Relaxed surfaces of CoCu3Be8 (R3m)

Miller indices refer to the conventional cell with roughly a = 4.2 Å, c = 20.5 Å. A slab's termination, or an adsorbate's site, needn't be the most stable one. Unless it was free, the lattice is the bulk crystal's, which may come from another functional.

A (10-11) slab (32 Be, 4 Co and 12 Cu atoms, net moment 0.2 μB), relaxed in r2SCAN with the first 18 atoms held:
48
Lattice="4.1954 0 0 2.0977 6.9585 0 0 0 27.765" pbc="T T F"
Be 4.195 6.334 11.759
Co 4.195 2.521 12.443
Be 2.098 1.302 12.638
Be 3.157 4.714 12.662
Be 5.234 4.714 12.662
Cu 2.098 6.95 12.878
Be 2.098 3.154 13.545
Cu 4.195 6.331 14.22
Be 1.042 1.615 14.442
Be 3.154 1.615 14.442
Be 2.098 5.027 14.465
Cu 4.195 3.805 14.673
Be 4.195 0.009 15.334
Co 2.098 3.154 16.018
Be 4.195 1.934 16.213
Be 3.136 5.347 16.237
Be 5.255 5.347 16.237
Cu 2.098 0.625 16.453
Cu 4.195 5.075 7.236
Be 2.098 3.474 7.326
Be 1.086 0.438 7.392
Be 3.109 0.438 7.392
Cu 4.195 2.536 7.706
Be 2.098 5.679 8.027
Co 2.098 1.875 8.847
Be 4.195 0.658 9.099
Be 3.132 4.075 9.072
Be 5.259 4.075 9.072
Cu 4.195 6.344 9.352
Be 4.195 2.528 10.033
Cu 2.098 5.689 10.617
Be 1.057 0.986 10.884
Be 3.138 0.986 10.884
Be 4.195 4.41 10.882
Cu 2.098 3.174 11.094
Be 4.195 3.784 17.086
Cu 2.098 6.93 17.751
Be 1.058 2.272 18.031
Be 3.137 2.272 18.031
Be 4.195 5.633 18.084
Cu 2.098 4.433 18.215
Be 2.098 0.629 18.879
Co 4.195 3.812 19.646
Be 3.125 6.031 19.848
Be 5.266 6.031 19.848
Cu 4.195 1.265 19.852
Be 2.098 2.494 19.885
Be 2.098 4.39 20.539

A (11-20) slab (80 Be, 10 Co and 30 Cu atoms), relaxed in r2SCAN:
120
Lattice="7.2613 0 0 -2.4257 13.704 0 0 0 24.6139" pbc="T T F"
Be 3.145 3.863 7.18
Be 3.912 6.516 7.207
Be -1.699 10.715 7.18
Be -0.931 13.368 7.207
Be 2.417 1.705 7.983
Be 4.834 8.557 7.983
Be 1.221 3.446 8.081
Be 3.639 10.298 8.081
Cu 0.081 1.263 8.24
Cu 4.761 2.154 8.21
Cu 4.878 4.748 8.228
Be 0.053 5.146 8.209
Be 6.042 6.838 8.176
Cu 2.499 8.115 8.24
Cu -0.082 9.006 8.21
Cu 0.034 11.6 8.228
Be 2.471 11.998 8.209
Be 1.199 13.69 8.176
Co 2.379 5.524 8.252
Co 4.797 12.376 8.252
Be 5.513 0.03 9.069
Be 6.616 3.393 9.061
Be 0.67 6.882 9.069
Be 1.773 10.245 9.061
Be 3.028 3.423 9.163
Be 4.239 6.845 9.192
Be -1.816 10.275 9.163
Be -0.605 13.697 9.192
Cu 3.61 1.268 10.236
Be 6.058 1.709 10.218
Cu 1.244 2.157 10.237
Be 4.872 3.467 10.235
Cu 1.188 4.681 10.249
Be 3.614 5.138 10.223
Co 6.085 5.601 10.185
Cu -1.234 8.12 10.236
Be 1.215 8.561 10.218
Cu 3.662 9.009 10.237
Be 0.028 10.319 10.235
Cu 3.606 11.533 10.249
Be -1.229 11.991 10.223
Co 1.242 12.453 10.185
Be 2.404 6.806 10.256
Be 4.822 13.658 10.256
Be -0.587 3.455 11.229
Be 0.587 6.817 11.233
Be 1.83 10.307 11.229
Be 3.005 13.669 11.233
Be 3.045 3.446 11.277
Be 4.24 6.802 11.282
Be -1.799 10.298 11.277
Be -0.604 13.654 11.282
Cu -0.002 1.281 12.307
Be 2.425 1.695 12.307
Cu 4.85 2.136 12.307
Be 1.235 3.464 12.307
Cu 4.867 4.699 12.307
Be -0.004 5.142 12.307
Co 2.434 5.563 12.307
Be 6.038 6.799 12.307
Cu 2.416 8.133 12.307
Be 4.843 8.547 12.307
Cu 0.006 8.988 12.307
Be 3.652 10.316 12.307
Cu 0.024 11.551 12.307
Be 2.414 11.994 12.307
Co 4.852 12.415 12.307
Be 1.195 13.651 12.307
Be 3.045 3.446 13.337
Be 4.24 6.802 13.332
Be -1.799 10.298 13.337
Be -0.604 13.654 13.332
Be -0.587 3.455 13.385
Be 0.587 6.817 13.381
Be 1.83 10.307 13.385
Be 3.005 13.669 13.381
Cu 3.61 1.268 14.377
Be 6.058 1.709 14.396
Cu 1.244 2.157 14.376
Be 4.872 3.467 14.379
Cu 1.188 4.681 14.365
Be 3.614 5.138 14.391
Co 6.085 5.601 14.429
Be 2.404 6.806 14.358
Cu -1.234 8.12 14.377
Be 1.215 8.561 14.396
Cu 3.662 9.009 14.376
Be 0.028 10.319 14.379
Cu 3.606 11.533 14.365
Be -1.229 11.991 14.391
Co 1.242 12.453 14.429
Be 4.822 13.658 14.358
Be 4.239 6.845 15.422
Be -0.605 13.697 15.422
Be 5.513 0.03 15.545
Be 3.028 3.423 15.451
Be 0.67 6.882 15.545
Be -1.816 10.275 15.451
Be 6.616 3.393 15.553
Be 1.773 10.245 15.553
Cu 0.081 1.263 16.374
Cu 4.761 2.154 16.404
Cu 4.878 4.748 16.386
Be 0.053 5.146 16.405
Co 2.379 5.524 16.362
Be 6.042 6.838 16.438
Cu 2.499 8.115 16.374
Cu -0.082 9.006 16.404
Cu 0.034 11.6 16.386
Be 2.471 11.998 16.405
Co 4.797 12.376 16.362
Be 1.199 13.69 16.438
Be 1.221 3.446 16.533
Be 3.639 10.298 16.533
Be 2.417 1.705 16.631
Be 4.834 8.557 16.631
Be 3.145 3.863 17.434
Be 3.912 6.516 17.407
Be -1.699 10.715 17.434
Be -0.931 13.368 17.407

A (01-18) slab (80 Be, 10 Co and 30 Cu atoms), relaxed in r2SCAN with the first 32 atoms held:
120
Lattice="8.3861 0 0 -4.1891 11.8665 0 0 0 24.6154" pbc="T T F"
Be -2.085 5.956 11.237
Be 2.108 5.956 11.237
Be 0.004 2.96 11.265
Be 4.197 2.96 11.265
Be 0.001 8.905 11.253
Be 4.194 8.905 11.253
Be -2.089 11.838 11.28
Be 2.104 11.838 11.28
Be 1.044 1.463 12.341
Be 3.157 1.465 12.336
Be 5.237 1.463 12.341
Be 7.35 1.465 12.336
Cu 2.1 3.711 12.301
Cu 6.293 3.711 12.301
Cu 0.007 5.186 12.31
Cu 4.2 5.186 12.31
Be -1.045 7.424 12.276
Be 1.068 7.429 12.272
Be 3.148 7.424 12.276
Be 5.261 7.429 12.272
Cu -2.082 9.631 12.311
Cu 2.111 9.631 12.311
Co 0.015 11.125 12.295
Co 4.208 11.125 12.295
Be 0.014 8.921 13.335
Be 4.207 8.921 13.335
Be 2.096 0.004 13.35
Be 6.289 0.004 13.35
Be 0.006 2.937 13.378
Be 4.199 2.937 13.378
Be -2.09 5.926 13.363
Be 2.103 5.926 13.363
Be 2.102 5.629 7.216
Be 6.295 5.629 7.216
Be 0.004 9.164 7.214
Be 4.197 9.164 7.214
Co 0.008 5.276 8.128
Co 4.201 5.276 8.128
Be -1.031 7.39 8.052
Be 1.042 7.389 8.053
Be 3.162 7.39 8.052
Be 5.235 7.389 8.053
Be 1.058 1.515 8.229
Be 3.149 1.512 8.23
Be 5.251 1.515 8.229
Be 7.342 1.512 8.23
Cu -2.092 9.551 8.162
Cu 2.101 9.551 8.162
Cu 0.013 11.155 8.231
Cu 4.206 11.155 8.231
Cu 2.106 3.709 8.279
Cu 6.299 3.709 8.279
Be 0.009 3.115 8.998
Be 4.202 3.115 8.998
Be -2.088 11.793 9.055
Be 2.105 11.793 9.055
Be -2.093 5.984 9.19
Be 2.1 5.984 9.19
Be 0.007 8.82 9.214
Be 4.2 8.82 9.214
Cu 0.005 0.749 10.244
Cu 4.198 0.749 10.244
Cu 2.103 2.207 10.25
Cu 6.296 2.207 10.25
Be -1.023 4.489 10.207
Be 1.041 4.487 10.211
Be 3.17 4.489 10.207
Be 5.234 4.487 10.211
Cu 0.012 6.7 10.241
Cu 4.206 6.7 10.241
Co -2.081 8.127 10.217
Co 2.112 8.127 10.217
Be -3.119 10.343 10.245
Be -1.057 10.344 10.246
Be 1.074 10.343 10.245
Be 3.136 10.344 10.246
Cu 0.008 0.767 14.39
Cu 4.201 0.767 14.39
Co 2.105 2.19 14.382
Co 6.298 2.19 14.382
Be -1.044 4.436 14.417
Be 1.057 4.436 14.419
Be 3.149 4.436 14.417
Be 5.25 4.436 14.419
Cu 0.006 6.711 14.352
Cu 4.2 6.711 14.352
Cu -2.09 8.107 14.372
Cu 2.103 8.107 14.372
Be -3.144 10.391 14.36
Be -1.028 10.393 14.359
Be 1.049 10.391 14.36
Be 3.165 10.393 14.359
Be 0.005 2.993 15.438
Be 4.198 2.993 15.438
Be 2.103 5.903 15.457
Be 6.296 5.903 15.457
Be -2.087 11.857 15.529
Be 2.106 11.857 15.529
Be 0.011 8.898 15.556
Be 4.204 8.898 15.556
Cu -2.085 9.553 16.331
Cu 2.108 9.553 16.331
Cu 2.101 3.639 16.403
Cu 6.295 3.639 16.403
Co 0.005 5.306 16.402
Co 4.198 5.306 16.402
Cu 0.009 11.166 16.361
Cu 4.202 11.166 16.361
Be 1.06 1.54 16.469
Be 3.146 1.539 16.468
Be 5.253 1.54 16.469
Be 7.339 1.539 16.468
Be -1.019 7.332 16.576
Be 1.033 7.331 16.577
Be 3.175 7.332 16.576
Be 5.226 7.331 16.577
Be 0.005 3.512 17.428
Be 4.198 3.512 17.428
Be 2.104 5.508 17.441
Be 6.297 5.508 17.441
